Relaxed structures from a DFT study of the reaction MoF6 → MoF5* + F* (dissociative adsorption) on bare Mo(110)

They can include metastable forms and reference structures, such as a clean host or a free molecule. Learned potentials proposed many of the starting structures, and made any amorphous part.

A slab (F6Mo65, net moment 0.6 μB), relaxed in r2SCAN+rVV10 with the first 32 atoms held:
71
Lattice="10.8912 0 0 -3.6304 10.2683 0 0 0 25" pbc="T T F"
Mo 0.908 1.284 6
Mo 3.63 1.284 6
Mo 6.353 1.284 6
Mo 9.076 1.284 6
Mo 0 3.851 6
Mo 2.723 3.851 6
Mo 5.446 3.851 6
Mo 8.168 3.851 6
Mo -0.908 6.418 6
Mo 1.815 6.418 6
Mo 4.538 6.418 6
Mo 7.261 6.418 6
Mo -1.815 8.985 6
Mo 0.908 8.985 6
Mo 3.63 8.985 6
Mo 6.353 8.985 6
Mo 0 0 8.223
Mo 2.723 0 8.223
Mo 5.446 0 8.223
Mo 8.168 0 8.223
Mo -0.908 2.567 8.223
Mo 1.815 2.567 8.223
Mo 4.538 2.567 8.223
Mo 7.261 2.567 8.223
Mo -1.815 5.134 8.223
Mo 0.908 5.134 8.223
Mo 3.63 5.134 8.223
Mo 6.353 5.134 8.223
Mo -2.723 7.701 8.223
Mo 0 7.701 8.223
Mo 2.723 7.701 8.223
Mo 5.446 7.701 8.223
Mo 0.871 1.255 10.4
Mo 2.726 3.863 10.444
Mo 4.549 6.431 10.44
Mo 3.618 8.996 10.449
Mo 3.63 1.276 10.469
Mo 6.342 1.287 10.459
Mo 9.073 1.291 10.473
Mo 0 3.856 10.453
Mo 5.432 3.859 10.452
Mo 8.165 3.853 10.452
Mo -0.882 6.399 10.463
Mo 1.824 6.404 10.462
Mo 7.273 6.418 10.454
Mo -1.798 8.975 10.452
Mo 0.909 8.978 10.472
Mo 6.344 8.986 10.471
Mo 1.811 2.565 12.545
Mo 2.627 0.029 12.592
Mo 8.089 0.034 12.631
Mo 7.184 2.621 12.575
Mo 9.938 2.58 12.603
Mo -1.796 5.104 12.576
Mo 6.391 5.134 12.577
Mo 3.66 5.198 12.626
Mo 0.043 7.66 12.618
Mo 2.788 7.685 12.57
Mo 5.471 7.705 12.554
Mo 8.134 7.704 12.576
Mo -3.544 10.221 12.594
Mo 1.888 10.234 12.629
Mo 4.559 2.564 12.699
Mo 0.868 5.173 12.748
F 9.698 0.83 14.046
F 0.307 9.486 14.052
Mo 2.53 3.517 14.691
F 3.707 5.156 14.723
F 4.292 2.516 14.838
F 1.051 4.898 14.871
F 1.62 2.281 15.773

A slab (F6Mo65), relaxed in r2SCAN+rVV10 with the first 32 atoms held:
71
Lattice="10.8912 0 0 -3.6304 10.2683 0 0 0 25" pbc="T T F"
Mo 0.908 1.284 6
Mo 3.63 1.284 6
Mo 6.353 1.284 6
Mo 9.076 1.284 6
Mo 0 3.851 6
Mo 2.723 3.851 6
Mo 5.446 3.851 6
Mo 8.168 3.851 6
Mo -0.908 6.418 6
Mo 1.815 6.418 6
Mo 4.538 6.418 6
Mo 7.261 6.418 6
Mo -1.815 8.985 6
Mo 0.908 8.985 6
Mo 3.63 8.985 6
Mo 6.353 8.985 6
Mo 0 0 8.223
Mo 2.723 0 8.223
Mo 5.446 0 8.223
Mo 8.168 0 8.223
Mo -0.908 2.567 8.223
Mo 1.815 2.567 8.223
Mo 4.538 2.567 8.223
Mo 7.261 2.567 8.223
Mo -1.815 5.134 8.223
Mo 0.908 5.134 8.223
Mo 3.63 5.134 8.223
Mo 6.353 5.134 8.223
Mo -2.723 7.701 8.223
Mo 0 7.701 8.223
Mo 2.723 7.701 8.223
Mo 5.446 7.701 8.223
Mo 0.901 1.275 10.443
Mo 8.168 3.85 10.448
Mo 4.545 6.426 10.443
Mo 0.908 8.985 10.445
Mo 3.622 1.295 10.46
Mo 6.335 1.297 10.454
Mo 9.069 1.287 10.455
Mo 0.013 3.845 10.461
Mo 2.723 3.851 10.476
Mo 5.432 3.856 10.461
Mo -0.889 6.404 10.453
Mo 1.824 6.407 10.461
Mo 7.268 6.414 10.455
Mo -1.809 8.979 10.455
Mo 3.625 8.99 10.456
Mo 6.353 8.985 10.464
Mo 5.433 0.005 12.577
Mo 8.162 0.006 12.586
Mo 1.771 2.509 12.619
Mo 9.95 2.547 12.568
Mo 7.254 2.579 12.579
Mo -1.807 5.122 12.579
Mo 3.675 5.192 12.62
Mo 6.386 5.155 12.568
Mo -2.716 7.695 12.586
Mo 0.013 7.695 12.577
Mo 2.725 7.742 12.561
Mo 5.465 7.724 12.565
Mo -0.91 10.228 12.561
Mo 7.242 10.245 12.565
Mo 4.58 2.54 12.686
Mo 0.865 5.161 12.686
F 1.723 2.295 14.697
F 3.724 5.404 14.697
F 4.246 2.742 14.81
F 1.201 4.958 14.811
Mo 2.723 3.85 15.45
F 1.578 3.47 16.861
F 3.867 4.229 16.861

A slab (F6Mo65, net moment 1.6 μB), relaxed in r2SCAN+rVV10 with the first 32 atoms held:
71
Lattice="10.8912 0 0 -3.6304 10.2683 0 0 0 25" pbc="T T F"
Mo 0.908 1.284 6
Mo 3.63 1.284 6
Mo 6.353 1.284 6
Mo 9.076 1.284 6
Mo 0 3.851 6
Mo 2.723 3.851 6
Mo 5.446 3.851 6
Mo 8.168 3.851 6
Mo -0.908 6.418 6
Mo 1.815 6.418 6
Mo 4.538 6.418 6
Mo 7.261 6.418 6
Mo -1.815 8.985 6
Mo 0.908 8.985 6
Mo 3.63 8.985 6
Mo 6.353 8.985 6
Mo 0 0 8.223
Mo 2.723 0 8.223
Mo 5.446 0 8.223
Mo 8.168 0 8.223
Mo -0.908 2.567 8.223
Mo 1.815 2.567 8.223
Mo 4.538 2.567 8.223
Mo 7.261 2.567 8.223
Mo -1.815 5.134 8.223
Mo 0.908 5.134 8.223
Mo 3.63 5.134 8.223
Mo 6.353 5.134 8.223
Mo -2.723 7.701 8.223
Mo 0 7.701 8.223
Mo 2.723 7.701 8.223
Mo 5.446 7.701 8.223
Mo 0.899 1.273 10.44
Mo 4.547 6.428 10.44
Mo 0.908 8.985 10.449
Mo 3.62 1.296 10.46
Mo 6.331 1.3 10.457
Mo 9.067 1.287 10.455
Mo 0.013 3.843 10.458
Mo 2.723 3.851 10.471
Mo 5.433 3.858 10.458
Mo 8.168 3.851 10.451
Mo -0.885 6.402 10.457
Mo 1.826 6.406 10.46
Mo 7.27 6.414 10.455
Mo -1.808 8.978 10.456
Mo 3.624 8.992 10.456
Mo 6.353 8.985 10.464
Mo 5.433 0.006 12.576
Mo 8.159 0.009 12.585
Mo 1.768 2.507 12.613
Mo 9.95 2.547 12.566
Mo 7.25 2.578 12.577
Mo -1.805 5.123 12.577
Mo 3.677 5.194 12.614
Mo 6.386 5.155 12.566
Mo -2.713 7.692 12.585
Mo 0.012 7.696 12.576
Mo 2.727 7.743 12.562
Mo 5.466 7.727 12.558
Mo -0.911 10.226 12.562
Mo 7.24 10.243 12.558
Mo 4.562 2.552 12.709
Mo 0.884 5.149 12.708
F 1.693 2.233 14.662
F 3.75 5.468 14.663
F 4.323 2.676 14.798
F 1.122 5.027 14.798
Mo 2.722 3.851 15.367
F 1.567 3.446 16.78
F 3.875 4.256 16.781

A slab (F6Mo65), relaxed in r2SCAN+rVV10 with the first 32 atoms held:
71
Lattice="10.8912 0 0 -3.6304 10.2683 0 0 0 25" pbc="T T F"
Mo 0.908 1.284 6
Mo 3.63 1.284 6
Mo 6.353 1.284 6
Mo 9.076 1.284 6
Mo 0 3.851 6
Mo 2.723 3.851 6
Mo 5.446 3.851 6
Mo 8.168 3.851 6
Mo -0.908 6.418 6
Mo 1.815 6.418 6
Mo 4.538 6.418 6
Mo 7.261 6.418 6
Mo -1.815 8.985 6
Mo 0.908 8.985 6
Mo 3.63 8.985 6
Mo 6.353 8.985 6
Mo 0 0 8.223
Mo 2.723 0 8.223
Mo 5.446 0 8.223
Mo 8.168 0 8.223
Mo -0.908 2.567 8.223
Mo 1.815 2.567 8.223
Mo 4.538 2.567 8.223
Mo 7.261 2.567 8.223
Mo -1.815 5.134 8.223
Mo 0.908 5.134 8.223
Mo 3.63 5.134 8.223
Mo 6.353 5.134 8.223
Mo -2.723 7.701 8.223
Mo 0 7.701 8.223
Mo 2.723 7.701 8.223
Mo 5.446 7.701 8.223
Mo 3.628 1.276 10.444
Mo -0.001 3.851 10.447
Mo 7.267 6.422 10.444
Mo 3.629 8.986 10.448
Mo 0.906 1.286 10.46
Mo 6.342 1.292 10.457
Mo 9.075 1.284 10.45
Mo 2.732 3.842 10.461
Mo 5.43 3.861 10.478
Mo 8.157 3.859 10.458
Mo -0.905 6.417 10.453
Mo 1.829 6.409 10.453
Mo 4.549 6.412 10.461
Mo -1.815 8.984 10.461
Mo 0.908 8.983 10.453
Mo 6.351 8.985 10.46
Mo 8.165 0.002 12.586
Mo 10.885 0.004 12.589
Mo 1.798 2.547 12.566
Mo 7.292 2.545 12.555
Mo 9.981 2.568 12.586
Mo -1.805 5.14 12.569
Mo 0.896 5.129 12.571
Mo -2.711 7.714 12.581
Mo 0.002 7.7 12.584
Mo 2.723 7.713 12.571
Mo 5.459 7.724 12.566
Mo -0.916 10.252 12.581
Mo 1.812 10.257 12.569
Mo 4.534 2.545 12.658
Mo 6.371 5.145 12.657
Mo 3.587 5.165 12.664
F 4.751 2.752 14.773
F 6.249 4.873 14.773
F 3.698 5.089 14.788
Mo 4.915 4.226 16.105
F 6.219 3.307 17.033
F 3.48 3.543 17.036
F 5.083 5.804 17.041

A slab (F6Mo65, net moment 1.7 μB), relaxed in r2SCAN+rVV10 with the first 32 atoms held:
71
Lattice="10.8912 0 0 -3.6304 10.2683 0 0 0 25" pbc="T T F"
Mo 0.908 1.284 6
Mo 3.63 1.284 6
Mo 6.353 1.284 6
Mo 9.076 1.284 6
Mo 0 3.851 6
Mo 2.723 3.851 6
Mo 5.446 3.851 6
Mo 8.168 3.851 6
Mo -0.908 6.418 6
Mo 1.815 6.418 6
Mo 4.538 6.418 6
Mo 7.261 6.418 6
Mo -1.815 8.985 6
Mo 0.908 8.985 6
Mo 3.63 8.985 6
Mo 6.353 8.985 6
Mo 0 0 8.223
Mo 2.723 0 8.223
Mo 5.446 0 8.223
Mo 8.168 0 8.223
Mo -0.908 2.567 8.223
Mo 1.815 2.567 8.223
Mo 4.538 2.567 8.223
Mo 7.261 2.567 8.223
Mo -1.815 5.134 8.223
Mo 0.908 5.134 8.223
Mo 3.63 5.134 8.223
Mo 6.353 5.134 8.223
Mo -2.723 7.701 8.223
Mo 0 7.701 8.223
Mo 2.723 7.701 8.223
Mo 5.446 7.701 8.223
Mo 3.627 1.275 10.441
Mo -0.001 3.851 10.448
Mo 7.267 6.426 10.439
Mo 0.906 1.285 10.46
Mo 6.34 1.294 10.461
Mo 9.073 1.286 10.452
Mo 2.733 3.842 10.458
Mo 5.427 3.864 10.476
Mo 8.153 3.86 10.461
Mo -0.904 6.417 10.456
Mo 1.832 6.406 10.455
Mo 4.551 6.411 10.457
Mo -1.814 8.985 10.461
Mo 0.91 8.982 10.455
Mo 3.63 8.985 10.45
Mo 6.351 8.986 10.459
Mo 8.166 0.002 12.585
Mo 10.882 0.003 12.588
Mo 1.798 2.544 12.561
Mo 7.292 2.543 12.558
Mo 9.98 2.569 12.584
Mo -1.803 5.141 12.564
Mo 0.9 5.127 12.568
Mo -2.71 7.716 12.578
Mo 0.002 7.701 12.584
Mo 2.729 7.71 12.569
Mo 5.465 7.716 12.568
Mo -0.914 10.248 12.579
Mo 1.808 10.257 12.568
Mo 4.526 2.55 12.658
Mo 3.596 5.156 12.679
Mo 6.361 5.156 12.66
F 4.74 2.733 14.746
F 6.401 4.794 14.711
F 3.629 5.065 14.751
Mo 4.958 4.225 16.099
F 5.154 5.934 16.747
F 6.19 3.223 17.063
F 3.578 3.543 17.146

A slab (F6Mo65), relaxed in r2SCAN+rVV10 with the first 32 atoms held:
71
Lattice="10.8912 0 0 -3.6304 10.2683 0 0 0 25" pbc="T T F"
Mo 0.908 1.284 6
Mo 3.63 1.284 6
Mo 6.353 1.284 6
Mo 9.076 1.284 6
Mo 0 3.851 6
Mo 2.723 3.851 6
Mo 5.446 3.851 6
Mo 8.168 3.851 6
Mo -0.908 6.418 6
Mo 1.815 6.418 6
Mo 4.538 6.418 6
Mo 7.261 6.418 6
Mo -1.815 8.985 6
Mo 0.908 8.985 6
Mo 3.63 8.985 6
Mo 6.353 8.985 6
Mo 0 0 8.223
Mo 2.723 0 8.223
Mo 5.446 0 8.223
Mo 8.168 0 8.223
Mo -0.908 2.567 8.223
Mo 1.815 2.567 8.223
Mo 4.538 2.567 8.223
Mo 7.261 2.567 8.223
Mo -1.815 5.134 8.223
Mo 0.908 5.134 8.223
Mo 3.63 5.134 8.223
Mo 6.353 5.134 8.223
Mo -2.723 7.701 8.223
Mo 0 7.701 8.223
Mo 2.723 7.701 8.223
Mo 5.446 7.701 8.223
Mo 6.35 1.293 10.442
Mo 0.001 3.844 10.444
Mo 5.452 3.853 10.448
Mo 1.814 6.418 10.448
Mo -1.828 8.977 10.434
Mo 0.9 8.997 10.448
Mo 0.921 1.274 10.48
Mo 3.641 1.281 10.482
Mo 9.082 1.281 10.459
Mo 2.73 3.844 10.472
Mo 8.171 3.848 10.458
Mo -0.904 6.417 10.45
Mo 4.536 6.424 10.458
Mo 7.258 6.413 10.46
Mo 3.616 8.996 10.458
Mo 6.347 8.987 10.458
Mo 8.176 0.014 12.554
Mo 10.869 0.008 12.589
Mo -0.877 2.571 12.589
Mo 7.241 2.577 12.581
Mo 1.784 2.656 12.612
Mo -1.792 5.114 12.579
Mo 0.913 5.127 12.581
Mo 6.342 5.128 12.58
Mo 3.648 5.183 12.551
Mo -0.013 7.686 12.574
Mo 2.715 7.691 12.563
Mo 5.465 7.701 12.582
Mo 8.137 7.675 12.556
Mo 5.402 0.046 12.711
Mo 4.597 2.515 12.661
Mo -0.898 10.13 12.673
F 3.218 2.473 14.317
F 1.974 0.168 14.595
F 2.082 9.845 14.67
Mo 3.915 0.577 15.22
F 5.242 1.691 15.88
F 0.213 9.207 16.048
F 2.846 1.398 16.511

A slab (F6Mo65, net moment 0.9 μB), relaxed in r2SCAN+rVV10 with the first 32 atoms held:
71
Lattice="10.8912 0 0 -3.6304 10.2683 0 0 0 25" pbc="T T F"
Mo 0.908 1.284 6
Mo 3.63 1.284 6
Mo 6.353 1.284 6
Mo 9.076 1.284 6
Mo 0 3.851 6
Mo 2.723 3.851 6
Mo 5.446 3.851 6
Mo 8.168 3.851 6
Mo -0.908 6.418 6
Mo 1.815 6.418 6
Mo 4.538 6.418 6
Mo 7.261 6.418 6
Mo -1.815 8.985 6
Mo 0.908 8.985 6
Mo 3.63 8.985 6
Mo 6.353 8.985 6
Mo 0 0 8.223
Mo 2.723 0 8.223
Mo 5.446 0 8.223
Mo 8.168 0 8.223
Mo -0.908 2.567 8.223
Mo 1.815 2.567 8.223
Mo 4.538 2.567 8.223
Mo 7.261 2.567 8.223
Mo -1.815 5.134 8.223
Mo 0.908 5.134 8.223
Mo 3.63 5.134 8.223
Mo 6.353 5.134 8.223
Mo -2.723 7.701 8.223
Mo 0 7.701 8.223
Mo 2.723 7.701 8.223
Mo 5.446 7.701 8.223
Mo 0.895 1.28 10.449
Mo 6.362 1.306 10.423
Mo 9.082 1.287 10.433
Mo 4.529 6.427 10.439
Mo 7.253 6.395 10.443
Mo 3.64 8.975 10.438
Mo 6.368 8.976 10.443
Mo 3.644 1.302 10.481
Mo 2.738 3.84 10.491
Mo 0.001 3.853 10.455
Mo 5.424 3.851 10.474
Mo 8.168 3.851 10.465
Mo -0.913 6.41 10.451
Mo 1.807 6.429 10.48
Mo -1.821 8.965 10.452
Mo 0.894 8.979 10.466
Mo 5.47 0.008 12.504
Mo 8.256 0.002 12.539
Mo 7.267 2.589 12.545
Mo 10.811 0.033 12.608
Mo -0.854 2.57 12.585
Mo 1.759 2.594 12.617
Mo 6.356 5.138 12.573
Mo 0.821 5.186 12.585
Mo 3.604 5.174 12.646
Mo 9.058 5.163 12.593
Mo 2.813 7.646 12.646
Mo 5.431 7.677 12.556
Mo 8.176 7.677 12.596
Mo -0.956 10.264 12.635
Mo 0.023 7.667 12.728
Mo 4.608 2.494 12.762
F 3.205 3.518 14.064
F -2.603 9.301 14.083
F 2.424 9.205 14.358
Mo 0.481 10.042 14.653
F 4.934 1.666 14.798
F 0.003 8.069 14.836
F 2.69 0.493 15.671

A slab (F6Mo65), relaxed in r2SCAN+rVV10 with the first 32 atoms held:
71
Lattice="10.8912 0 0 -3.6304 10.2683 0 0 0 25" pbc="T T F"
Mo 0.908 1.284 6
Mo 3.63 1.284 6
Mo 6.353 1.284 6
Mo 9.076 1.284 6
Mo 0 3.851 6
Mo 2.723 3.851 6
Mo 5.446 3.851 6
Mo 8.168 3.851 6
Mo -0.908 6.418 6
Mo 1.815 6.418 6
Mo 4.538 6.418 6
Mo 7.261 6.418 6
Mo -1.815 8.985 6
Mo 0.908 8.985 6
Mo 3.63 8.985 6
Mo 6.353 8.985 6
Mo 0 0 8.223
Mo 2.723 0 8.223
Mo 5.446 0 8.223
Mo 8.168 0 8.223
Mo -0.908 2.567 8.223
Mo 1.815 2.567 8.223
Mo 4.538 2.567 8.223
Mo 7.261 2.567 8.223
Mo -1.815 5.134 8.223
Mo 0.908 5.134 8.223
Mo 3.63 5.134 8.223
Mo 6.353 5.134 8.223
Mo -2.723 7.701 8.223
Mo 0 7.701 8.223
Mo 2.723 7.701 8.223
Mo 5.446 7.701 8.223
Mo 3.634 1.275 10.443
Mo 5.453 3.839 10.446
Mo 8.179 3.859 10.436
Mo 4.539 6.417 10.448
Mo 0.901 8.981 10.445
Mo 6.351 8.992 10.445
Mo 0.902 1.285 10.459
Mo 6.343 1.288 10.48
Mo 9.063 1.293 10.479
Mo 0.006 3.849 10.459
Mo 2.739 3.838 10.459
Mo -0.906 6.421 10.459
Mo 1.817 6.412 10.457
Mo 7.258 6.42 10.451
Mo -1.818 8.988 10.458
Mo 3.623 8.991 10.472
Mo -0.883 2.564 12.58
Mo 1.811 2.553 12.555
Mo 0.888 5.136 12.582
Mo 3.641 5.144 12.56
Mo 6.364 5.15 12.572
Mo -1.786 5.158 12.561
Mo 0.009 7.703 12.578
Mo 2.706 7.652 12.551
Mo 5.44 7.708 12.581
Mo 8.146 7.719 12.579
Mo 4.568 10.185 12.613
Mo -0.892 10.257 12.579
Mo 7.229 10.266 12.59
Mo 5.382 0.046 12.655
Mo 4.59 2.516 12.723
Mo 7.246 2.702 12.675
F 6.732 0.071 14.324
F 7.904 2.363 14.622
F 4.203 2.925 14.683
Mo 5.987 1.924 15.252
F 4.668 0.807 15.912
F 6.044 3.553 16.095
F 7.068 1.107 16.537

A slab (F6Mo65, net moment 0.5 μB), relaxed in r2SCAN+rVV10 with the first 32 atoms held:
71
Lattice="10.8912 0 0 -3.6304 10.2683 0 0 0 25" pbc="T T F"
Mo 0.908 1.284 6
Mo 3.63 1.284 6
Mo 6.353 1.284 6
Mo 9.076 1.284 6
Mo 0 3.851 6
Mo 2.723 3.851 6
Mo 5.446 3.851 6
Mo 8.168 3.851 6
Mo -0.908 6.418 6
Mo 1.815 6.418 6
Mo 4.538 6.418 6
Mo 7.261 6.418 6
Mo -1.815 8.985 6
Mo 0.908 8.985 6
Mo 3.63 8.985 6
Mo 6.353 8.985 6
Mo 0 0 8.223
Mo 2.723 0 8.223
Mo 5.446 0 8.223
Mo 8.168 0 8.223
Mo -0.908 2.567 8.223
Mo 1.815 2.567 8.223
Mo 4.538 2.567 8.223
Mo 7.261 2.567 8.223
Mo -1.815 5.134 8.223
Mo 0.908 5.134 8.223
Mo 3.63 5.134 8.223
Mo 6.353 5.134 8.223
Mo -2.723 7.701 8.223
Mo 0 7.701 8.223
Mo 2.723 7.701 8.223
Mo 5.446 7.701 8.223
Mo 0.903 1.28 10.445
Mo 3.617 1.281 10.411
Mo 9.083 1.277 10.446
Mo 1.841 6.408 10.442
Mo 7.262 6.428 10.42
Mo 6.354 8.983 10.444
Mo 6.332 1.273 10.473
Mo 5.464 3.844 10.479
Mo -0.005 3.852 10.46
Mo 2.727 3.858 10.456
Mo 8.172 3.855 10.462
Mo -0.897 6.414 10.467
Mo 4.544 6.402 10.473
Mo -1.814 8.979 10.452
Mo 0.923 8.98 10.479
Mo 3.631 8.986 10.475
Mo 1.823 2.484 12.523
Mo 10.847 0.013 12.582
Mo 5.37 0.053 12.623
Mo -0.841 2.517 12.62
Mo 4.555 2.566 12.646
Mo 0.952 5.133 12.628
Mo 9.039 5.194 12.564
Mo 2.762 7.624 12.644
Mo -2.691 7.709 12.569
Mo -0.002 7.712 12.567
Mo 5.524 7.666 12.563
Mo 4.595 10.21 12.612
Mo -0.882 10.257 12.57
Mo 7.345 2.529 12.682
Mo 3.492 5.168 12.68
Mo 6.411 5.16 12.65
F -0.615 4.283 14.035
F 3.033 9.395 14.036
F 3.929 3.785 14.47
Mo 5.931 3.089 14.68
F 7.892 2.557 14.793
F 6.28 5.054 14.791
F 5.495 1.581 15.723

A slab (F6Mo65), relaxed in r2SCAN+rVV10 with the first 32 atoms held:
71
Lattice="10.8912 0 0 -3.6304 10.2683 0 0 0 25" pbc="T T F"
Mo 0.908 1.284 6
Mo 3.63 1.284 6
Mo 6.353 1.284 6
Mo 9.076 1.284 6
Mo 0 3.851 6
Mo 2.723 3.851 6
Mo 5.446 3.851 6
Mo 8.168 3.851 6
Mo -0.908 6.418 6
Mo 1.815 6.418 6
Mo 4.538 6.418 6
Mo 7.261 6.418 6
Mo -1.815 8.985 6
Mo 0.908 8.985 6
Mo 3.63 8.985 6
Mo 6.353 8.985 6
Mo 0 0 8.223
Mo 2.723 0 8.223
Mo 5.446 0 8.223
Mo 8.168 0 8.223
Mo -0.908 2.567 8.223
Mo 1.815 2.567 8.223
Mo 4.538 2.567 8.223
Mo 7.261 2.567 8.223
Mo -1.815 5.134 8.223
Mo 0.908 5.134 8.223
Mo 3.63 5.134 8.223
Mo 6.353 5.134 8.223
Mo -2.723 7.701 8.223
Mo 0 7.701 8.223
Mo 2.723 7.701 8.223
Mo 5.446 7.701 8.223
Mo 3.651 1.299 10.445
Mo 8.176 3.846 10.442
Mo -0.898 6.406 10.447
Mo -1.854 8.944 10.398
Mo 6.328 9.001 10.447
Mo 0.905 1.272 10.451
Mo 6.346 1.294 10.473
Mo 9.095 1.274 10.47
Mo 0.014 3.846 10.451
Mo 2.727 3.847 10.462
Mo 5.453 3.869 10.467
Mo 1.802 6.421 10.45
Mo 4.529 6.42 10.479
Mo 7.241 6.408 10.482
Mo 0.913 8.987 10.453
Mo 3.62 9.003 10.452
Mo 8.129 7.687 12.502
Mo -0.959 10.217 12.452
Mo -0.899 2.576 12.557
Mo 1.825 2.611 12.643
Mo 7.253 2.603 12.583
Mo -1.817 5.138 12.578
Mo 6.422 5.083 12.611
Mo 0.914 5.189 12.573
Mo 3.599 5.183 12.593
Mo 5.401 7.742 12.63
Mo 2.639 7.792 12.572
Mo 4.566 10.239 12.587
Mo 0.013 0.026 12.729
Mo 4.556 2.591 12.689
Mo 0.021 7.706 12.655
Mo 1.885 10.265 12.73
F 5.153 5.97 14.072
F -0.652 9.002 14.346
Mo 3.024 0.967 14.609
F 1.076 0.224 14.751
F 4.892 0.179 14.801
F 4.327 2.54 14.777
F 1.85 2.575 14.805

A slab (F6Mo65), relaxed in r2SCAN+rVV10 with the first 32 atoms held:
71
Lattice="10.8912 0 0 -3.6304 10.2683 0 0 0 25" pbc="T T F"
Mo 0.908 1.284 6
Mo 3.63 1.284 6
Mo 6.353 1.284 6
Mo 9.076 1.284 6
Mo 0 3.851 6
Mo 2.723 3.851 6
Mo 5.446 3.851 6
Mo 8.168 3.851 6
Mo -0.908 6.418 6
Mo 1.815 6.418 6
Mo 4.538 6.418 6
Mo 7.261 6.418 6
Mo -1.815 8.985 6
Mo 0.908 8.985 6
Mo 3.63 8.985 6
Mo 6.353 8.985 6
Mo 0 0 8.223
Mo 2.723 0 8.223
Mo 5.446 0 8.223
Mo 8.168 0 8.223
Mo -0.908 2.567 8.223
Mo 1.815 2.567 8.223
Mo 4.538 2.567 8.223
Mo 7.261 2.567 8.223
Mo -1.815 5.134 8.223
Mo 0.908 5.134 8.223
Mo 3.63 5.134 8.223
Mo 6.353 5.134 8.223
Mo -2.723 7.701 8.223
Mo 0 7.701 8.223
Mo 2.723 7.701 8.223
Mo 5.446 7.701 8.223
Mo 9.09 1.275 10.445
Mo 8.173 3.848 10.436
Mo -0.001 3.851 10.434
Mo -0.906 6.414 10.439
Mo 1.816 6.419 10.447
Mo 3.632 8.989 10.439
Mo 6.34 8.991 10.436
Mo 0.921 1.269 10.473
Mo 3.619 1.292 10.51
Mo 6.349 1.289 10.468
Mo 2.729 3.854 10.45
Mo 5.453 3.857 10.451
Mo 4.533 6.414 10.476
Mo 7.248 6.418 10.474
Mo -1.827 8.98 10.455
Mo 0.902 8.993 10.461
Mo 7.284 2.605 12.54
Mo 8.166 7.661 12.532
Mo -0.013 0.047 12.637
Mo 9.96 2.6 12.552
Mo 6.398 5.072 12.592
Mo 0.915 5.181 12.559
Mo 3.617 5.158 12.594
Mo 9.068 5.151 12.578
Mo 0.004 7.667 12.576
Mo 5.412 7.74 12.62
Mo 2.656 7.789 12.586
Mo 1.923 10.242 12.628
Mo 4.601 10.223 12.579
Mo 4.46 2.531 12.685
Mo 1.781 2.65 12.675
Mo -0.956 10.185 12.68
F 5.166 5.993 14.064
F 1.254 0.264 14.409
F 5.228 1.344 14.371
Mo 3.044 1.627 14.716
F 1.407 2.761 14.838
F -0.142 9.936 14.765
F 3.883 3.091 15.554

A slab (F6Mo65), relaxed in r2SCAN+rVV10 with the first 32 atoms held:
71
Lattice="10.8912 0 0 -3.6304 10.2683 0 0 0 25" pbc="T T F"
Mo 0.908 1.284 6
Mo 3.63 1.284 6
Mo 6.353 1.284 6
Mo 9.076 1.284 6
Mo 0 3.851 6
Mo 2.723 3.851 6
Mo 5.446 3.851 6
Mo 8.168 3.851 6
Mo -0.908 6.418 6
Mo 1.815 6.418 6
Mo 4.538 6.418 6
Mo 7.261 6.418 6
Mo -1.815 8.985 6
Mo 0.908 8.985 6
Mo 3.63 8.985 6
Mo 6.353 8.985 6
Mo 0 0 8.223
Mo 2.723 0 8.223
Mo 5.446 0 8.223
Mo 8.168 0 8.223
Mo -0.908 2.567 8.223
Mo 1.815 2.567 8.223
Mo 4.538 2.567 8.223
Mo 7.261 2.567 8.223
Mo -1.815 5.134 8.223
Mo 0.908 5.134 8.223
Mo 3.63 5.134 8.223
Mo 6.353 5.134 8.223
Mo -2.723 7.701 8.223
Mo 0 7.701 8.223
Mo 2.723 7.701 8.223
Mo 5.446 7.701 8.223
Mo 6.341 1.248 10.45
Mo 9.067 1.279 10.449
Mo 0.006 3.848 10.449
Mo 2.72 3.855 10.438
Mo 8.168 3.903 10.407
Mo 7.258 6.439 10.442
Mo 0.902 8.966 10.427
Mo 0.904 1.287 10.469
Mo 3.633 1.284 10.476
Mo 5.451 3.856 10.461
Mo -0.898 6.426 10.461
Mo 1.82 6.421 10.455
Mo 4.565 6.408 10.466
Mo -1.814 8.996 10.473
Mo 3.626 8.997 10.477
Mo 6.328 8.996 10.453
Mo 7.267 2.564 12.518
Mo -1.818 5.145 12.546
Mo 10.809 0.035 12.618
Mo 1.766 2.587 12.623
Mo 4.451 2.633 12.629
Mo 9.94 2.637 12.577
Mo 0.922 5.107 12.581
Mo 3.626 5.127 12.561
Mo -0.024 7.699 12.58
Mo 2.707 7.703 12.568
Mo 5.454 7.676 12.577
Mo 8.157 7.678 12.571
Mo -0.839 10.202 12.587
Mo 1.773 10.238 12.665
Mo 6.351 5.114 12.779
Mo 4.665 10.245 12.765
F 1.534 0.849 14.045
F 5.522 0.301 14.723
Mo 6.635 2.02 14.742
F 6.498 4.341 14.669
F 7.928 0.364 14.778
F 4.722 2.586 14.758
F 8.03 2.653 15.786
